Relaxed point defects in CuBeGaSe3 (Cm)

Each is one defect in a periodic cell, named by the atoms that it adds and removes. Nearby atoms may have rearranged, and its site needn't be the most stable one. Unless it was free, the lattice is the bulk crystal's, which may come from another functional.

Be in place of one Cu atom (Be25Cu23Ga24Se72, charge +1), relaxed in r2SCAN:
144
Lattice="-15.078 0 4.9633 -5.7036 0 -14.84 -4.6872 -11.5239 9.9017" pbc="T T T"
Se -7.511 -1.923 -11.19
Se -13.856 0 -11.192
Cu -8.044 -3.848 -9.87
Cu -14.386 -1.92 -9.872
Cu -8.044 -0.001 -9.871
Se -10.381 -3.844 -9.299
Se -16.725 -1.923 -9.281
Be -10.885 -5.769 -8.18
Be -17.242 -3.853 -8.165
Be -10.882 -1.921 -8.179
Se -19.545 0.001 -7.91
Se -13.123 -5.757 -7.83
Se -6.757 -3.84 -7.829
Se -13.122 -1.919 -7.822
Ga -13.86 -7.665 -6.493
Ga -7.482 -5.756 -6.488
Ga -13.849 -3.838 -6.49
Ga -20.236 -1.953 -6.502
Ga -7.488 -1.916 -6.494
Se -3.486 0 -6.262
Se -9.861 -9.684 -6.174
Se -9.848 -5.788 -6.235
Se -16.213 -3.847 -6.226
Se -9.85 -1.926 -6.235
Se -16.238 0 -6.244
Cu -10.385 -7.698 -4.912
Cu -16.753 -5.763 -4.903
Cu -10.383 -3.854 -4.929
Cu -16.753 -1.922 -4.922
Cu -4.024 -1.922 -4.95
Cu -10.386 0 -4.927
Se -12.726 -7.667 -4.355
Se -6.348 -5.758 -4.357
Se -12.722 -3.836 -4.353
Se -19.099 -1.911 -4.372
Se -6.355 -1.918 -4.356
Se -19.098 -5.772 -4.339
Be -13.199 -9.574 -3.236
Be -19.596 -7.696 -3.221
Be -13.228 -5.743 -3.225
Be -19.598 -3.843 -3.238
Be -6.858 -3.838 -3.236
Be -13.225 -1.915 -3.236
Se -15.438 -9.61 -2.886
Se -21.854 -7.699 -2.851
Se -9.091 -7.662 -2.876
Se -15.463 -5.748 -2.863
Se -9.097 -3.835 -2.885
Se -15.465 -1.917 -2.88
Se -2.744 -1.932 -2.9
Ga -9.846 -9.571 -1.564
Ga -3.47 -3.856 -1.554
Ga -9.822 -1.913 -1.552
Ga -3.448 0 -1.595
Ga -16.177 -11.522 -1.541
Ga -22.522 -9.622 -1.509
Ga -16.176 -7.68 -1.545
Ga -9.831 -5.737 -1.537
Ga -16.194 -3.822 -1.529
Se -12.199 -9.601 -1.288
Se -18.544 -7.687 -1.289
Se -12.194 -5.756 -1.282
Se -18.559 -3.841 -1.295
Se -5.828 -3.845 -1.29
Se -12.187 -1.917 -1.293
Se -5.799 0 -1.281
Cu -19.072 -9.605 0.03
Cu -12.731 -7.676 0.032
Cu -19.087 -5.765 0.021
Cu -6.363 -5.76 0.036
Cu -12.73 -3.831 0.027
Cu -6.354 -1.924 0.024
Se -2.209 0.001 0.535
Se -15.067 -11.522 0.604
Se -21.412 -9.598 0.62
Se -8.709 -9.61 0.566
Se -15.068 -7.676 0.604
Se -8.708 -5.749 0.6
Se -15.066 -3.816 0.623
Se -8.695 -1.916 0.59
Be -21.936 -11.522 1.701
Be -9.215 -11.522 1.698
Be -15.569 -9.599 1.723
Be -21.929 -7.667 1.736
Be -9.208 -7.677 1.701
Be -15.573 -5.75 1.723
Be -9.206 -3.824 1.718
Be -15.599 -1.892 1.726
Be -2.808 -1.946 1.701
Se -11.447 -11.52 2.072
Se -17.809 -9.601 2.08
Se -11.444 -7.676 2.074
Se -17.811 -5.763 2.071
Se -5.072 -5.773 2.075
Se -11.464 -3.821 2.086
Se -5.048 -1.91 2.053
Se -11.44 0.001 2.065
Ga -18.55 -11.522 3.404
Ga -12.175 -9.598 3.408
Ga -18.537 -7.681 3.412
Ga -5.804 -7.698 3.408
Ga -12.171 -5.76 3.415
Ga -5.786 -3.84 3.393
Ga -12.131 -1.899 3.431
Se -8.169 -7.683 3.645
Se -8.154 -3.836 3.649
Se -14.538 -9.597 3.667
Se -20.9 -7.676 3.676
Se -14.537 -5.734 3.667
Se -14.549 -1.84 3.728
Be -15.046 0 4.912
Cu -21.44 -9.601 4.98
Cu -8.712 -9.602 4.952
Cu -15.071 -7.669 4.972
Cu -8.698 -5.759 4.959
Cu -15.073 -3.824 4.99
Se -17.417 -11.523 5.541
Se -11.043 -9.601 5.545
Se -17.409 -7.685 5.549
Se -11.035 -5.762 5.545
Se -17.413 -3.854 5.547
Se -4.676 -7.704 5.56
Be -11.533 -11.522 6.667
Be -17.911 -9.606 6.666
Be -5.207 -9.628 6.664
Be -11.545 -7.682 6.665
Be -17.915 -5.777 6.677
Se -13.775 -11.522 7.016
Se -20.152 -9.603 7.021
Se -7.43 -9.591 7.002
Se -13.783 -7.686 7.016
Se -13.779 -3.86 7.024
Ga -20.89 -11.522 8.343
Ga -14.509 -9.607 8.349
Ga -14.518 -5.785 8.364
Se -16.874 -9.605 8.608
Se -10.515 -7.679 8.612
Se -16.881 -5.767 8.619
Cu -17.417 -11.523 9.92
Cu -11.041 -9.6 9.924
Cu -17.417 -7.691 9.929
Se -19.762 -11.522 10.496
Se -13.383 -9.604 10.49
Be -13.872 -11.522 11.608

Cu in place of one Be atom (Be23Cu25Ga24Se72, charge -1), relaxed in r2SCAN:
144
Lattice="-15.078 0 4.9633 -5.7036 0 -14.84 -4.6872 -11.5239 9.9017" pbc="T T T"
Se -7.536 -1.938 -11.179
Se -13.881 -0.001 -11.164
Cu -8.054 -3.857 -9.866
Cu -14.384 -1.951 -9.87
Cu -8.047 0 -9.884
Se -10.392 -3.845 -9.296
Se -16.709 -2.044 -9.339
Se -10.386 0 -9.295
Be -10.889 -5.76 -8.17
Be -17.243 -3.874 -8.208
Be -10.896 -1.92 -8.175
Be -4.502 0.001 -8.202
Se -13.126 -5.76 -7.819
Se -6.75 -3.832 -7.838
Se -13.123 -1.908 -7.81
Se -19.566 0 -7.82
Ga -13.854 -7.682 -6.492
Ga -7.477 -5.751 -6.504
Ga -13.857 -3.827 -6.491
Ga -20.247 -1.887 -6.495
Ga -7.478 -1.914 -6.507
Se -3.473 0 -6.252
Se -9.841 -9.605 -6.239
Se -9.843 -5.758 -6.234
Se -16.218 -3.847 -6.245
Se -9.84 -1.92 -6.24
Se -16.165 0 -6.116
Cu -10.382 -7.687 -4.922
Cu -16.747 -5.76 -4.923
Cu -10.381 -3.838 -4.919
Cu -16.732 -1.941 -4.897
Cu -4.012 -1.918 -4.932
Cu -10.347 -0.001 -4.912
Se -12.728 -7.684 -4.354
Se -19.088 -5.753 -4.353
Se -6.358 -5.715 -4.361
Se -12.722 -3.834 -4.35
Se -19.089 -1.919 -4.358
Se -6.356 -1.907 -4.363
Se -12.672 0.001 -4.314
Be -13.24 -9.602 -3.225
Be -19.597 -7.665 -3.226
Be -13.223 -5.758 -3.24
Be -19.587 -3.827 -3.235
Be -6.865 -3.817 -3.24
Be -13.213 -1.912 -3.215
Se -15.476 -9.602 -2.869
Se -21.834 -7.652 -2.896
Se -9.1 -7.692 -2.879
Se -15.458 -5.751 -2.879
Se -9.101 -3.835 -2.871
Se -15.452 -1.928 -2.851
Se -2.732 -1.917 -2.885
Ga -9.856 -9.636 -1.557
Ga -9.823 -5.779 -1.556
Ga -3.463 -3.839 -1.554
Ga -16.21 -11.521 -1.527
Ga -22.543 -9.56 -1.515
Ga -16.187 -7.668 -1.546
Ga -16.184 -3.839 -1.526
Ga -9.826 -1.921 -1.527
Se -12.224 -9.586 -1.278
Se -18.543 -7.66 -1.292
Se -12.189 -5.765 -1.301
Se -18.551 -3.835 -1.288
Se -5.826 -3.833 -1.296
Se -12.188 -1.918 -1.269
Se -5.833 0 -1.295
Cu -19.071 -9.577 0.031
Cu -12.742 -7.668 0.035
Cu -19.095 -5.751 0.034
Cu -6.356 -5.764 0.015
Cu -12.735 -3.853 0.014
Cu -6.366 -1.919 0.027
Cu -0.021 -0.001 0.009
Cu -12.715 0 0.061
Se -8.699 -9.604 0.58
Se -21.396 -9.478 0.561
Se -15.08 -7.677 0.606
Se -8.696 -5.77 0.586
Se -15.068 -3.846 0.614
Se -8.703 -1.921 0.611
Se -15.064 0.001 0.608
Se -2.36 0.001 0.586
Cu -21.897 -11.521 1.679
Be -15.583 -9.602 1.726
Be -9.197 -7.695 1.703
Be -21.931 -7.649 1.694
Be -15.577 -5.762 1.732
Be -9.206 -3.857 1.712
Be -15.565 -1.919 1.731
Be -2.849 -1.919 1.714
Se -11.444 -3.869 2.041
Se -11.436 -11.523 2.059
Se -17.81 -9.613 2.091
Se -11.438 -7.689 2.064
Se -17.814 -5.762 2.082
Se -5.067 -5.769 2.058
Se -5.085 -1.917 2.07
Se -11.446 0.001 2.11
Ga -12.166 -9.607 3.394
Ga -18.545 -7.695 3.41
Ga -5.793 -7.679 3.412
Ga -12.164 -5.77 3.398
Ga -5.795 -3.852 3.392
Ga -12.151 -1.962 3.425
Ga -18.544 -11.522 3.476
Se -8.16 -7.689 3.65
Se -8.152 -3.864 3.645
Se -14.527 -9.605 3.662
Se -20.906 -7.678 3.657
Se -14.53 -5.765 3.668
Se -14.528 -1.92 3.662
Cu -21.421 -9.584 5.006
Cu -8.7 -9.607 4.969
Cu -15.068 -7.687 4.982
Cu -8.704 -5.773 4.973
Cu -15.069 -3.838 4.98
Se -11.043 -9.615 5.539
Se -11.045 -5.809 5.541
Se -17.415 -3.838 5.548
Se -17.409 -7.689 5.551
Se -4.677 -7.676 5.552
Be -11.549 -11.523 6.665
Be -17.901 -9.609 6.686
Be -5.175 -9.602 6.669
Be -11.553 -7.705 6.662
Be -17.91 -5.764 6.661
Se -13.778 -11.522 7.044
Se -7.419 -9.604 7.016
Se -13.79 -7.685 7.03
Se -13.786 -3.828 7.022
Se -20.139 -9.591 7.052
Ga -14.511 -5.741 8.346
Ga -20.871 -11.522 8.366
Ga -8.158 -11.522 8.35
Ga -14.513 -9.599 8.374
Se -16.875 -9.605 8.633
Se -10.514 -7.69 8.606
Se -16.877 -5.759 8.6
Cu -11.054 -9.605 9.928
Cu -17.422 -7.672 9.917
Se -13.391 -9.601 10.512
Be -13.908 -11.523 11.639
